Relaxed structures from a DFT study of the gas-phase protolysis RhCl(PF3)2 + HI → RhI(PF3)2 + HCl

They can include metastable forms and fragments. Learned potentials proposed many of the starting structures.

The products' complex (1 Cl, 6 F, 1 H, 1 I, 2 P and 1 Rh atoms, singlet), relaxed in ωB97X-D3(BJ):
12
pbc="F F F"
Rh 0.533 -0.125 0.446
Cl 2.104 1.119 1.879
F 0.031 3.009 0.239
P -0.464 1.624 -0.29
F -1.99 1.809 -0.038
F -0.455 1.939 -1.815
F -1.562 -2.469 0.055
P -0.686 -1.426 -0.685
F -0.025 -2.347 -1.741
F -1.799 -0.808 -1.593
I 1.704 -2.291 1.311
H 2.608 -0.033 2.233

The reactants' complex (1 Cl, 6 F, 1 H, 1 I, 2 P and 1 Rh atoms, singlet), relaxed in ωB97X-D3(BJ):
12
pbc="F F F"
Rh 0.568 -0.017 0.356
Cl 1.622 1.557 1.712
F -0.396 2.878 -0.507
P -0.871 1.535 0.101
F -1.608 2.064 1.355
F -2.114 1.293 -0.815
F 0.125 -2.807 -1.115
P -0.481 -1.378 -0.894
F -0.743 -1.016 -2.387
F -1.933 -1.808 -0.521
I 2.547 -1.697 0.889
H 3.283 -0.605 1.825
